Relaxed point defects in BaLu2O4 (Cmcm)

Each is one defect in a periodic cell, named by the atoms that it adds and removes. Nearby atoms may have rearranged, and its site needn't be the most stable one. Unless it was free, the lattice is the bulk crystal's, which may come from another functional.

One O vacancy (Ba10Lu20O39, charge +2), relaxed in r2SCAN:
69
Lattice="-8.399 -5.5371 0 8.399 -5.5371 0 0 0 11.287" pbc="T T T"
O -5.043 -5.529 0.017
O -1.65 -5.546 0.005
O 1.652 -5.546 0.006
O 5.045 -5.529 0.017
Lu 0.003 -7.095 0.506
Lu -3.355 -7.016 0.799
Lu 3.359 -7.015 0.798
Lu -1.673 -1.479 0.777
Lu 1.676 -1.479 0.778
O -1.62 -8.373 1.144
O 1.622 -8.374 1.144
O 0.001 -2.896 1.148
O -3.359 -2.884 1.168
O 3.361 -2.885 1.169
Ba 0.002 -9.853 2.82
O -6.705 -6.317 2.821
O 6.71 -6.318 2.82
O -3.25 -6.248 2.82
O 3.254 -6.247 2.82
Ba -5.055 -4.303 2.819
Ba 5.059 -4.304 2.82
Ba -1.704 -4.174 2.82
Ba 1.707 -4.175 2.819
O -1.62 -8.373 4.495
O 1.622 -8.374 4.495
O -3.358 -2.886 4.473
O 0.001 -2.896 4.494
O 3.36 -2.885 4.472
Lu -3.356 -7.017 4.841
Lu 3.358 -7.016 4.842
Lu -1.674 -1.479 4.864
Lu 1.676 -1.479 4.864
Lu 0.001 -7.094 5.135
O 0.001 -11.07 5.643
O -5.043 -5.528 5.624
O -1.649 -5.545 5.631
O 1.653 -5.545 5.631
O 5.046 -5.528 5.623
Lu -1.714 -9.624 6.44
Lu 1.715 -9.625 6.439
Lu -3.356 -4.043 6.43
Lu 0 -4.03 6.449
Lu 3.357 -4.043 6.43
O -3.354 -8.194 6.755
O 3.357 -8.194 6.756
O -1.684 -2.648 6.779
O 1.687 -2.648 6.779
O 0.001 -8.205 6.857
Ba -5.037 -6.809 8.462
Ba -1.717 -6.771 8.46
Ba 1.719 -6.772 8.46
Ba 5.038 -6.81 8.463
O -6.709 -4.787 8.463
O -3.374 -4.766 8.465
O 0.001 -4.81 8.464
O 3.375 -4.767 8.465
O 6.71 -4.788 8.464
Ba 0.001 -1.249 8.464
O 0.001 -8.204 10.071
O -1.685 -2.648 10.149
O 1.689 -2.647 10.149
O -3.352 -8.194 10.172
O 3.355 -8.194 10.172
Lu -1.712 -9.626 10.488
Lu 1.716 -9.626 10.487
Lu -3.355 -4.043 10.5
Lu 0.002 -4.027 10.478
Lu 3.359 -4.041 10.499
O 0.001 -11.071 11.286

One O vacancy (Ba10Lu20O39, charge +1, atomic moments summing to 0.3 μB), relaxed in r2SCAN:
69
Lattice="-8.399 -5.5371 0 8.399 -5.5371 0 0 0 11.287" pbc="T T T"
O -5.045 -5.531 0.005
O 5.047 -5.531 0.005
Lu 0.002 -7.063 0.636
Lu -3.36 -7.018 0.79
Lu 3.363 -7.018 0.79
Lu -1.675 -1.482 0.783
Lu 1.678 -1.482 0.783
O -1.652 -8.396 1.139
O 1.654 -8.396 1.138
O 0.001 -2.89 1.143
O -3.357 -2.885 1.152
O 3.359 -2.885 1.152
Ba 0.002 -9.832 2.819
O -6.713 -6.299 2.82
O -3.31 -6.265 2.819
O 3.313 -6.266 2.819
O 6.717 -6.3 2.82
Ba -5.047 -4.289 2.82
Ba 5.05 -4.29 2.82
Ba -1.688 -4.23 2.821
Ba 1.691 -4.23 2.82
O -1.652 -8.396 4.501
O 1.655 -8.396 4.501
O -3.357 -2.885 4.488
O 0.001 -2.89 4.497
O 3.36 -2.885 4.488
Lu -3.361 -7.018 4.848
Lu 3.363 -7.018 4.849
Lu -1.675 -1.482 4.858
Lu 1.678 -1.482 4.858
Lu 0.002 -7.062 5
O 0.001 -11.07 5.643
O -5.045 -5.531 5.636
O -1.666 -5.547 5.647
O 1.67 -5.547 5.647
O 5.048 -5.531 5.635
Lu -1.697 -9.604 6.435
Lu 1.7 -9.604 6.435
Lu -3.356 -4.046 6.431
Lu 0.001 -4.038 6.439
Lu 3.358 -4.046 6.431
O -3.357 -8.191 6.771
O 0.001 -8.182 6.803
O 3.36 -8.19 6.771
O -1.681 -2.651 6.781
O 1.684 -2.651 6.781
Ba -5.039 -6.8 8.464
Ba -1.697 -6.777 8.465
Ba 1.699 -6.778 8.465
Ba 5.041 -6.8 8.465
O -6.718 -4.781 8.464
O -3.368 -4.776 8.464
O 0.001 -4.792 8.463
O 3.37 -4.776 8.464
O 6.719 -4.781 8.463
Ba 0.001 -1.253 8.464
O 0.001 -8.185 10.122
O -1.681 -2.651 10.147
O 1.684 -2.65 10.147
O -3.358 -8.191 10.156
O 3.361 -8.192 10.156
Lu -1.698 -9.605 10.493
Lu 1.701 -9.605 10.493
Lu -3.355 -4.047 10.497
Lu 0.002 -4.038 10.487
Lu 3.358 -4.046 10.497
O 0.001 -11.071 11.284
O -1.666 -5.547 11.28
O 1.668 -5.547 11.281

One Lu vacancy (Ba10Lu19O40, charge -3), loosely relaxed in r2SCAN:
69
Lattice="-8.399 -5.5371 0 8.399 -5.5371 0 0 0 11.287" pbc="T T T"
Lu -3.205 -7.038 0.765
Lu 3.21 -7.036 0.765
Lu -1.716 -1.467 0.776
Lu 1.718 -1.467 0.775
O -1.909 -8.668 1.146
O 1.912 -8.665 1.145
O 0.001 -2.897 1.148
O -3.383 -2.844 1.127
O 3.386 -2.844 1.126
Ba 0.001 -9.482 2.596
O -3.338 -6.332 2.835
O 3.342 -6.332 2.835
O -6.747 -6.243 2.814
O 6.751 -6.243 2.815
Ba -5.009 -4.315 2.836
Ba -1.666 -4.347 2.768
Ba 1.67 -4.348 2.767
Ba 5.011 -4.316 2.835
O 0.002 -6.158 3.072
O -1.68 -8.411 4.533
O 1.682 -8.411 4.533
O -3.345 -2.865 4.504
O 0.001 -2.88 4.492
O 3.348 -2.865 4.503
Lu -1.659 -1.465 4.815
Lu 1.662 -1.465 4.814
Lu -3.352 -7.035 4.865
Lu 0.001 -7.004 4.931
Lu 3.355 -7.035 4.865
O -5.032 -5.537 5.633
O 5.035 -5.536 5.633
O -1.701 -5.54 5.729
O 1.703 -5.54 5.729
O 0.001 -0.021 5.68
Lu -1.668 -9.606 6.447
Lu 1.671 -9.606 6.446
Lu -3.356 -4.049 6.429
Lu 0.001 -4.031 6.443
Lu 3.357 -4.049 6.43
O -3.351 -8.197 6.795
O 0.002 -8.233 6.848
O 3.353 -8.197 6.795
O -1.678 -2.649 6.776
O 1.68 -2.648 6.775
O -6.694 -4.855 8.431
O 6.695 -4.856 8.431
O -3.382 -4.754 8.446
O 3.383 -4.754 8.446
Ba -5.028 -6.796 8.49
Ba -1.663 -6.76 8.522
Ba 1.665 -6.76 8.523
Ba 5.028 -6.797 8.491
O 0.001 -4.734 8.49
Ba 0.001 -1.31 8.516
O 0.001 -8.308 9.984
O -3.304 -8.142 10.089
O 3.306 -8.143 10.09
O -1.669 -2.654 10.154
O 1.672 -2.654 10.153
Lu -1.64 -9.569 10.482
Lu 1.641 -9.569 10.483
Lu -3.397 -4.032 10.508
Lu 3.399 -4.032 10.508
Lu 0 -4.176 10.612
O -5.045 -5.58 11.223
O 5.046 -5.581 11.221
O -1.865 -5.41 11.226
O 1.866 -5.409 11.227
O 0.001 -0.014 11.247

One Lu vacancy (Ba10Lu19O40, charge -2, atomic moments summing to 0.9 μB), loosely relaxed in r2SCAN:
69
Lattice="-8.399 -5.5371 0 8.399 -5.5371 0 0 0 11.287" pbc="T T T"
Lu -3.217 -7.022 0.757
Lu 3.213 -7.03 0.761
Lu -1.712 -1.476 0.779
Lu 1.71 -1.472 0.777
O 1.886 -8.65 1.136
O -1.878 -8.64 1.13
O -3.388 -2.844 1.128
O 3.389 -2.845 1.127
O -0.001 -2.9 1.151
Ba 0.006 -9.516 2.627
O -3.326 -6.326 2.826
O 3.334 -6.32 2.832
O -6.745 -6.245 2.813
O 6.75 -6.241 2.812
Ba -5.012 -4.314 2.825
Ba -1.672 -4.327 2.769
Ba 1.675 -4.325 2.765
Ba 5.016 -4.314 2.816
O 0.024 -6.183 3.081
O -1.669 -8.402 4.541
O 1.676 -8.412 4.543
O -3.348 -2.868 4.498
O 0.001 -2.886 4.491
O 3.347 -2.869 4.498
Lu -1.659 -1.468 4.814
Lu 1.656 -1.466 4.816
Lu -3.366 -7.03 4.865
Lu 3.357 -7.033 4.866
Lu -0.003 -7.011 4.961
O -5.035 -5.538 5.634
O 5.042 -5.534 5.633
O -1.697 -5.546 5.72
O 1.702 -5.546 5.734
O -0.001 -0.015 5.68
Lu -1.678 -9.614 6.439
Lu 1.682 -9.613 6.442
Lu 3.355 -4.051 6.424
Lu -3.353 -4.048 6.425
Lu 0.003 -4.032 6.445
O -3.35 -8.196 6.786
O 3.356 -8.196 6.792
O -1.677 -2.649 6.774
O 1.681 -2.649 6.774
O 0.005 -8.221 6.862
O -6.707 -4.836 8.446
O -3.389 -4.754 8.444
O 3.393 -4.751 8.447
O 6.712 -4.823 8.445
Ba -5.035 -6.798 8.486
Ba 5.036 -6.797 8.483
Ba -1.687 -6.747 8.512
Ba 1.686 -6.744 8.512
O -0.002 -4.745 8.493
Ba 0.001 -1.319 8.514
O -0.002 -8.328 9.99
O -3.303 -8.147 10.097
O 3.303 -8.145 10.094
O -1.668 -2.655 10.152
O 1.667 -2.655 10.154
Lu -1.681 -9.608 10.497
Lu 1.679 -9.604 10.497
Lu -3.389 -4.025 10.504
Lu 3.384 -4.027 10.505
Lu -0.002 -4.177 10.612
O -5.052 -5.576 11.223
O 5.057 -5.571 11.221
O -1.867 -5.419 11.218
O 1.865 -5.418 11.219
O -0.002 -0.009 11.249

One interstitial O atom (Ba10Lu20O41, charge -1, atomic moments summing to 0.9 μB), loosely relaxed in r2SCAN:
71
Lattice="-8.399 -5.5371 0 8.399 -5.5371 0 0 0 11.287" pbc="T T T"
O 3.352 -5.15 0.743
Lu -3.351 -6.959 0.804
Lu -0.05 -7.039 0.784
Lu -1.633 -1.502 0.784
Lu 1.669 -1.423 0.804
Lu 3.358 -7.199 0.897
O -1.737 -8.437 1.144
O 0.055 -2.901 1.144
O 3.359 -2.652 1.137
O 1.614 -8.471 1.178
O -3.297 -2.934 1.178
Ba 1.72 -4.359 2.748
Ba 4.996 -4.36 2.744
Ba -0.035 -9.804 2.838
O 0.002 -6.303 2.834
O 6.716 -6.304 2.834
O -6.74 -6.231 2.844
O -3.339 -6.231 2.844
Ba -1.647 -4.266 2.837
Ba -5.04 -4.264 2.904
O 3.359 -6.524 2.968
O -1.685 -8.413 4.494
O 0.003 -2.877 4.494
O 3.358 -2.892 4.469
O 1.66 -8.44 4.562
O -3.343 -2.904 4.562
Lu -3.358 -7.032 4.83
Lu 1.675 -1.494 4.831
Lu 0.004 -7.02 4.868
Lu -1.687 -1.484 4.869
Lu 3.359 -7.042 4.975
O -5.041 -5.548 5.661
O -1.671 -5.543 5.656
O 1.681 -5.54 5.671
O 5.036 -5.541 5.671
O 8.387 -5.543 5.656
Lu -1.687 -9.586 6.418
Lu 0.005 -4.049 6.419
Lu 3.359 -4.039 6.419
Lu 1.662 -9.595 6.463
Lu -3.345 -4.058 6.463
O -3.366 -8.183 6.773
O -0.009 -8.186 6.8
O -1.673 -2.65 6.801
O 1.685 -2.646 6.772
O 3.358 -8.238 6.865
Ba -5.042 -6.743 8.431
O -0.015 -4.757 8.433
O 3.358 -4.762 8.447
O 6.729 -4.758 8.432
Ba -1.664 -6.786 8.463
Ba 1.674 -6.758 8.534
Ba 5.041 -6.759 8.533
O -6.734 -4.8 8.48
O -3.35 -4.8 8.48
Ba -0.019 -1.251 8.462
O 0.02 -8.184 10.139
O -3.322 -8.124 10.122
O -1.705 -2.647 10.139
O 1.642 -2.588 10.122
O 3.358 -8.187 10.181
Lu 3.36 -3.87 10.413
Lu -1.649 -9.579 10.474
Lu 1.676 -9.597 10.508
Lu -3.359 -4.061 10.508
Lu -0.032 -4.04 10.475
O 1.288 -5.613 11.149
O 5.424 -5.608 11.157
O -8.343 -5.511 11.284
O -5.042 -5.477 11.274
O -1.74 -5.511 11.284

One interstitial Ba atom (Ba11Lu20O40, charge +2), loosely relaxed in r2SCAN:
71
Lattice="-8.399 -5.5371 0 8.399 -5.5371 0 0 0 11.287" pbc="T T T"
O 1.297 -5.777 0.001
O 5.42 -5.773 0.012
O -5.039 -5.526 0.006
O -8.339 -5.568 0.05
O -1.738 -5.567 0.051
Lu -3.38 -7.012 0.841
Lu 1.704 -1.475 0.84
Lu -0.115 -7.092 0.877
Lu -1.562 -1.555 0.875
Lu 3.361 -7.308 0.956
O -1.828 -8.506 1.156
O 0.15 -2.968 1.153
O 1.653 -8.522 1.277
O -3.331 -2.987 1.275
O 3.362 -2.678 1.468
O 3.36 -6.222 2.8
Ba -0.019 -9.834 2.884
O -6.774 -6.3 2.914
O -3.302 -6.298 2.914
O -0.056 -6.344 2.887
O 6.78 -6.346 2.886
Ba -5.04 -4.447 2.926
Ba -1.654 -4.298 2.884
Ba 1.603 -4.305 2.913
Ba 5.116 -4.306 2.915
O 1.645 -8.429 4.496
O -3.324 -2.893 4.497
O 3.36 -2.875 4.49
O -1.757 -8.433 4.618
O 0.078 -2.896 4.617
Lu 3.36 -7.133 4.793
Lu -3.375 -7.023 4.928
Lu -0.055 -7.024 4.894
Lu -1.623 -1.487 4.896
Lu 1.696 -1.487 4.927
O 1.646 -5.559 5.538
O 5.074 -5.56 5.539
O -8.394 -5.539 5.713
O -5.041 -5.53 5.714
O -1.683 -5.539 5.713
Lu 3.36 -4.288 6.074
Lu 1.596 -9.526 6.382
Lu -3.277 -3.992 6.384
Lu -1.722 -9.619 6.519
Lu 0.045 -4.081 6.518
O 3.36 -8.23 6.746
O -0.072 -8.185 6.816
O -1.608 -2.651 6.814
O -3.55 -8.278 6.962
O 1.874 -2.737 6.962
O 3.361 -5.102 8.18
O 1.492 -10.061 8.506
Ba -1.692 -6.783 8.537
Ba -5.032 -5.944 8.477
O 0.076 -4.848 8.495
O 6.644 -4.85 8.497
O -3.173 -4.525 8.505
Ba 0.004 -1.252 8.533
Ba 1.648 -6.959 8.552
Ba 5.071 -6.963 8.551
Lu 3.363 -3.18 8.637
O -3.452 -8.185 10.072
O 1.776 -2.642 10.067
O -0.07 -8.247 10.243
O -1.61 -2.71 10.243
O 3.36 -8.237 10.266
Lu -1.713 -9.657 10.519
Lu 0.034 -4.119 10.517
Lu 1.589 -9.579 10.649
Lu -3.269 -4.046 10.645
Ba 3.355 -4.509 11.215

One interstitial Lu atom (Ba10Lu21O40, charge +3), relaxed in r2SCAN:
71
Lattice="-8.399 -5.5371 0 8.399 -5.5371 0 0 0 11.287" pbc="T T T"
Lu -3.185 -6.963 0.526
Lu 1.505 -1.427 0.527
Lu 3.36 -6.976 0.719
Lu 0.041 -7.031 0.754
Lu -1.721 -1.495 0.754
O -1.681 -8.402 1.098
O 1.689 -8.401 1.11
O -3.369 -2.865 1.111
O 0 -2.865 1.098
O 3.359 -2.859 1.085
Ba 0.009 -9.763 2.803
Lu -5.04 -7.324 2.804
O -6.748 -6.268 2.806
O -3.333 -6.267 2.806
O -0.047 -6.315 2.803
O 3.361 -6.329 2.801
O 6.767 -6.313 2.803
Ba 1.587 -4.445 2.802
Ba 5.133 -4.443 2.803
Ba -1.688 -4.227 2.802
Ba -5.04 -4.01 2.803
O -1.682 -8.402 4.505
O 1.689 -8.404 4.494
O -3.369 -2.867 4.494
O 0.001 -2.865 4.505
O 3.359 -2.859 4.519
Lu 0.042 -7.032 4.853
Lu 3.36 -6.978 4.882
Lu -1.722 -1.495 4.853
Lu -3.183 -6.961 5.082
Lu 1.502 -1.426 5.081
O -5.04 -5.549 5.632
O 1.689 -5.516 5.606
O 5.03 -5.516 5.605
O -1.652 -5.529 5.674
O 8.371 -5.529 5.674
Lu -1.658 -9.598 6.432
Lu -0.023 -4.061 6.433
Lu 1.698 -9.541 6.451
Lu 3.359 -4.064 6.453
Lu -3.379 -4.003 6.452
O -3.359 -8.19 6.799
O 0.003 -8.182 6.768
O 3.359 -8.157 6.781
O 1.678 -2.653 6.799
O -1.684 -2.645 6.768
Ba -5.04 -6.761 8.445
Ba -1.65 -6.783 8.447
Ba 1.676 -6.774 8.446
Ba 5.042 -6.774 8.446
O -6.723 -4.787 8.448
O -3.358 -4.788 8.448
O 0.009 -4.778 8.444
O 3.359 -4.786 8.447
O 6.707 -4.777 8.445
Ba -0.032 -1.245 8.445
O -3.359 -8.189 10.094
O 0.005 -8.182 10.125
O 3.36 -8.16 10.112
O 1.679 -2.652 10.095
O -1.685 -2.645 10.124
Lu 1.697 -9.542 10.445
Lu 3.359 -4.064 10.439
Lu -3.377 -4.005 10.445
Lu -1.658 -9.597 10.455
Lu -0.023 -4.061 10.455
O -1.653 -5.531 11.217
O 8.372 -5.531 11.217
O -5.04 -5.554 11.265
O 1.688 -5.514 11.283
O 5.031 -5.514 11.283

O in place of one Ba atom (Ba9Lu20O41, charge -2), loosely relaxed in r2SCAN:
70
Lattice="-8.399 -5.5371 0 8.399 -5.5371 0 0 0 11.287" pbc="T T T"
Lu -1.606 -1.442 0.73
Lu -3.363 -6.968 0.792
Lu 3.414 -6.978 0.796
Lu 1.681 -1.444 0.785
Lu 0.023 -7.083 0.891
O -1.709 -8.336 1.1
O 1.75 -8.344 1.098
O -3.369 -2.882 1.089
O 0.015 -2.86 1.121
O 3.403 -2.855 1.113
O 6.195 -6.798 2.822
O -6.558 -6.457 2.82
O -3.372 -6.218 2.818
O 0.021 -6.154 2.82
O 3.382 -6.213 2.818
O 7.424 -5.902 2.808
Ba -5.32 -4.272 2.819
Ba 5.35 -4.269 2.815
Ba -1.742 -4.214 2.819
Ba 1.772 -4.2 2.817
O -1.709 -8.338 4.539
O 1.751 -8.343 4.541
O -3.368 -2.882 4.548
O 0.018 -2.86 4.517
O 3.405 -2.857 4.524
Lu 0.023 -7.084 4.749
Lu -3.362 -6.968 4.843
Lu 3.416 -6.978 4.839
Lu -1.602 -1.443 4.912
Lu 1.685 -1.445 4.856
O -5.052 -5.5 5.669
O -1.673 -5.49 5.658
O 1.723 -5.489 5.657
O 5.121 -5.501 5.652
O -8.358 -5.563 5.82
Lu -1.646 -9.543 6.421
Lu 1.697 -9.549 6.422
Lu 0.029 -4.064 6.413
Lu -3.346 -4.021 6.425
Lu 3.384 -4.017 6.423
O -3.348 -8.144 6.807
O 0.025 -8.149 6.773
O 3.395 -8.136 6.813
O -1.654 -2.623 6.786
O 1.708 -2.65 6.792
Ba -5.031 -6.753 8.462
Ba -1.656 -6.768 8.465
Ba 1.703 -6.766 8.464
Ba 5.076 -6.749 8.462
O -3.338 -4.769 8.462
O 0.016 -4.758 8.463
O 3.393 -4.768 8.462
O -6.676 -4.715 8.464
O 6.731 -4.719 8.464
Ba 0.038 -1.209 8.461
O -3.35 -8.145 10.116
O 3.395 -8.137 10.111
O -1.654 -2.622 10.141
O 1.707 -2.649 10.134
O 0.024 -8.149 10.155
Lu -1.648 -9.542 10.508
Lu 1.697 -9.548 10.505
Lu 0.028 -4.064 10.514
Lu -3.346 -4.022 10.499
Lu 3.382 -4.016 10.502
O -8.357 -5.563 11.102
O -5.053 -5.501 11.256
O -1.674 -5.49 11.267
O 1.722 -5.489 11.268
O 5.119 -5.502 11.272

O in place of one Ba atom (Ba9Lu20O41, charge -4), loosely relaxed in r2SCAN:
70
Lattice="-8.399 -5.5371 0 8.399 -5.5371 0 0 0 11.287" pbc="T T T"
Lu -3.436 -6.941 0.766
Lu 3.445 -6.941 0.767
Lu -1.621 -1.494 0.755
Lu 1.629 -1.493 0.754
O -1.934 -8.388 0.98
O 1.942 -8.388 0.983
O -3.342 -2.853 1.079
O 0.004 -2.944 1.099
O 3.35 -2.852 1.079
Lu 0.004 -7.538 1.245
O 0 -8.888 2.822
O -6.705 -6.569 2.819
O 6.715 -6.571 2.819
O -3.439 -6.224 2.819
O 3.45 -6.223 2.819
O 0.006 -6.076 2.818
Ba -5.551 -4.307 2.819
Ba 5.568 -4.308 2.819
Ba -1.795 -4.224 2.819
Ba 1.806 -4.224 2.819
Lu 0.004 -7.534 4.397
O 0.004 -2.944 4.539
O -3.342 -2.855 4.558
O 3.35 -2.852 4.557
O -1.934 -8.387 4.659
O 1.942 -8.387 4.657
Lu -3.438 -6.94 4.872
Lu 3.448 -6.941 4.871
Lu -1.621 -1.496 4.883
Lu 1.629 -1.494 4.884
O -5.13 -5.536 5.702
O -1.825 -5.47 5.686
O 1.835 -5.47 5.686
O 5.137 -5.536 5.703
O 0.002 -0.052 5.775
Lu 0.005 -4.206 6.356
Lu -3.349 -4.023 6.444
Lu 3.358 -4.02 6.444
Lu -1.692 -9.572 6.46
Lu 1.7 -9.572 6.459
O 0.005 -8.211 6.706
O -1.643 -2.697 6.811
O 1.651 -2.696 6.811
O -3.399 -8.139 6.879
O 3.406 -8.14 6.878
Ba -5.072 -6.772 8.461
Ba -1.672 -6.798 8.463
Ba 1.679 -6.8 8.466
Ba 5.078 -6.773 8.463
O -6.721 -4.771 8.463
O -3.37 -4.817 8.462
O 0.005 -4.809 8.463
O 3.377 -4.817 8.461
O 6.726 -4.772 8.463
Ba 0.003 -1.325 8.461
O -3.399 -8.138 10.046
O 3.408 -8.141 10.047
O -1.642 -2.696 10.113
O 1.651 -2.695 10.113
O 0.003 -8.211 10.22
Lu -1.694 -9.571 10.467
Lu 1.7 -9.57 10.467
Lu -3.347 -4.023 10.48
Lu 3.357 -4.021 10.479
Lu 0.005 -4.205 10.569
O 0.003 -0.051 11.147
O -5.129 -5.536 11.222
O -1.826 -5.47 11.238
O 1.836 -5.468 11.239
O 5.137 -5.537 11.222

O in place of one Ba atom (Ba9Lu20O41, charge -1, atomic moments summing to 0.9 μB), loosely relaxed in r2SCAN:
70
Lattice="-8.399 -5.5371 0 8.399 -5.5371 0 0 0 11.287" pbc="T T T"
Lu -1.613 -1.464 0.628
Lu 1.667 -1.466 0.709
Lu -3.363 -6.961 0.784
Lu 3.412 -6.974 0.794
Lu 0.023 -7.089 0.891
O -1.715 -8.34 1.106
O 1.755 -8.344 1.11
O 0.004 -2.859 1.096
O -3.342 -2.847 1.097
O 3.384 -2.841 1.122
O 6.475 -6.768 2.819
O -6.714 -6.496 2.819
O -3.431 -6.213 2.819
O 0.02 -6.153 2.818
O 3.474 -6.191 2.818
O 7.61 -5.857 2.809
Ba -5.334 -4.267 2.821
Ba -1.746 -4.215 2.821
Ba 1.762 -4.205 2.821
Ba 5.341 -4.23 2.82
O -1.715 -8.339 4.531
O 1.755 -8.343 4.527
O 0.005 -2.858 4.542
O -3.342 -2.846 4.541
O 3.386 -2.842 4.515
Lu 0.023 -7.089 4.744
Lu 3.411 -6.973 4.843
Lu -3.363 -6.962 4.854
Lu 1.668 -1.466 4.928
Lu -1.613 -1.466 5.01
O 1.721 -5.493 5.648
O -5.068 -5.501 5.657
O -1.691 -5.492 5.654
O 5.122 -5.503 5.659
O 0.034 -0.04 5.841
Lu -1.652 -9.531 6.426
Lu 1.692 -9.541 6.424
Lu 0.025 -4.094 6.419
Lu -3.358 -4.024 6.429
Lu 3.387 -4.022 6.423
O -3.357 -8.142 6.801
O 0.022 -8.146 6.765
O 3.393 -8.135 6.802
O 1.701 -2.66 6.801
O -1.661 -2.642 6.818
Ba -5.029 -6.759 8.465
Ba -1.662 -6.764 8.465
Ba 1.699 -6.769 8.466
Ba 5.059 -6.742 8.466
O -3.35 -4.768 8.462
O 0.015 -4.775 8.462
O 3.383 -4.758 8.462
O -6.673 -4.709 8.461
O 6.722 -4.717 8.461
Ba 0.033 -1.202 8.466
O -3.357 -8.142 10.124
O 3.393 -8.137 10.122
O 1.701 -2.661 10.124
O -1.66 -2.644 10.108
O 0.021 -8.147 10.159
Lu -1.652 -9.533 10.497
Lu 1.692 -9.542 10.498
Lu 0.026 -4.095 10.506
Lu -3.357 -4.024 10.494
Lu 3.387 -4.022 10.501
O 0.035 -0.038 11.082
O -5.069 -5.5 11.27
O -1.691 -5.491 11.274
O 1.722 -5.492 11.281
O 5.121 -5.501 11.269

O in place of one Ba atom (Ba9Lu20O41, charge -3, atomic moments summing to 0.8 μB), loosely relaxed in r2SCAN:
70
Lattice="-8.399 -5.5371 0 8.399 -5.5371 0 0 0 11.287" pbc="T T T"
Lu -3.413 -6.975 0.781
Lu 3.42 -6.976 0.782
Lu -1.632 -1.486 0.768
Lu 1.64 -1.486 0.769
O -1.862 -8.406 1.06
O 1.868 -8.405 1.061
Lu 0.003 -7.377 1.136
O -3.354 -2.872 1.094
O 0.004 -2.925 1.105
O 3.362 -2.872 1.095
O 0.004 -8.815 2.819
O -6.675 -6.516 2.82
O 6.685 -6.517 2.819
O -3.405 -6.232 2.819
O 3.414 -6.231 2.819
O 0.005 -6.041 2.818
Ba -5.379 -4.329 2.819
Ba 5.39 -4.332 2.819
Ba -1.773 -4.204 2.82
Ba 1.782 -4.204 2.82
Lu 0.005 -7.376 4.501
O -3.354 -2.872 4.544
O 0.004 -2.925 4.533
O 3.363 -2.872 4.544
O -1.86 -8.405 4.576
O 1.87 -8.405 4.576
Lu -3.411 -6.975 4.858
Lu 3.421 -6.976 4.857
Lu -1.631 -1.487 4.87
Lu 1.641 -1.487 4.87
O -5.101 -5.539 5.679
O -1.778 -5.505 5.667
O 1.787 -5.505 5.667
O 5.109 -5.539 5.678
O 0.005 -0.059 5.777
Lu -1.682 -9.586 6.432
Lu 1.692 -9.585 6.432
Lu 0.005 -4.168 6.375
Lu -3.341 -4.039 6.435
Lu 3.352 -4.04 6.435
O 0.005 -8.193 6.696
O -3.377 -8.164 6.837
O 3.387 -8.164 6.838
O -1.655 -2.691 6.803
O 1.665 -2.692 6.803
Ba -5.055 -6.786 8.463
Ba -1.68 -6.809 8.463
Ba 1.687 -6.809 8.463
Ba 5.064 -6.786 8.463
O -6.718 -4.764 8.462
O -3.366 -4.817 8.463
O 0.004 -4.816 8.463
O 3.374 -4.817 8.462
O 6.725 -4.765 8.462
Ba 0.004 -1.317 8.463
O -3.379 -8.164 10.087
O 3.387 -8.164 10.088
O -1.656 -2.691 10.123
O 1.664 -2.691 10.123
O 0.004 -8.193 10.227
Lu -1.684 -9.585 10.491
Lu 1.691 -9.585 10.491
Lu -3.342 -4.039 10.49
Lu 3.35 -4.039 10.49
Lu 0.004 -4.169 10.551
O 0.004 -0.059 11.147
O -5.102 -5.538 11.247
O 5.109 -5.539 11.247
O -1.779 -5.504 11.259
O 1.787 -5.504 11.259

O in place of one Lu atom (Ba10Lu19O41, charge -1), loosely relaxed in r2SCAN:
70
Lattice="-8.399 -5.5371 0 8.399 -5.5371 0 0 0 11.287" pbc="T T T"
O -0.007 -11.05 0
O -5.153 -5.439 0.029
Lu 3.33 -6.865 0.728
Lu -1.695 -1.473 0.747
Lu 1.721 -1.435 0.744
Lu -3.175 -7.055 0.79
O -0.001 -2.892 1.132
O -3.391 -2.84 1.15
O 3.382 -2.815 1.129
O -1.948 -8.718 1.166
O 1.625 -8.237 1.324
O 0.35 -7.357 1.553
Ba -0.072 -9.759 2.733
Ba -1.653 -4.307 2.726
Ba 1.711 -4.231 2.722
O 0.323 -6.553 2.761
O -6.73 -6.269 2.807
O -3.29 -6.266 2.838
O 3.33 -6.287 2.821
O 6.714 -6.317 2.809
Ba -5.038 -4.291 2.794
Ba 4.999 -4.323 2.869
O 1.696 -8.454 4.519
O -1.662 -8.406 4.51
O -3.35 -2.908 4.466
O 0.005 -2.914 4.463
O 3.349 -2.862 4.48
Lu -3.351 -7.026 4.849
Lu 3.368 -7.04 4.833
Lu -1.67 -1.501 4.823
Lu 1.661 -1.474 4.821
Lu 0.027 -7.09 4.955
O -1.635 -5.556 5.612
O 1.665 -5.559 5.629
O 5.038 -5.552 5.627
O -5.035 -5.544 5.638
O -0.005 -0.02 5.642
Lu -1.689 -9.618 6.447
Lu 1.692 -9.612 6.435
Lu 0.006 -4.058 6.419
Lu -3.356 -4.05 6.42
Lu 3.36 -4.049 6.41
O -3.356 -8.196 6.769
O 0.011 -8.21 6.787
O 3.362 -8.199 6.779
O -1.678 -2.671 6.757
O 1.679 -2.657 6.752
Ba -5.036 -6.776 8.45
O 6.687 -4.854 8.426
O -3.402 -4.744 8.448
O 3.377 -4.749 8.424
Ba -1.672 -6.754 8.507
Ba 5.018 -6.799 8.489
Ba 1.665 -6.744 8.523
O -6.724 -4.814 8.46
O 0.001 -4.742 8.476
Ba -0.019 -1.323 8.496
O -0.032 -8.283 9.975
O -3.31 -8.092 10.093
O -1.689 -2.651 10.145
O 1.666 -2.608 10.128
O 3.244 -8.143 10.201
Lu 1.585 -9.558 10.429
Lu -1.665 -9.556 10.483
Lu -3.418 -4.029 10.519
Lu 3.382 -3.958 10.458
Lu -0.008 -4.161 10.585
O 5.023 -5.576 11.213
O 1.898 -5.34 11.223
O -1.874 -5.384 11.266
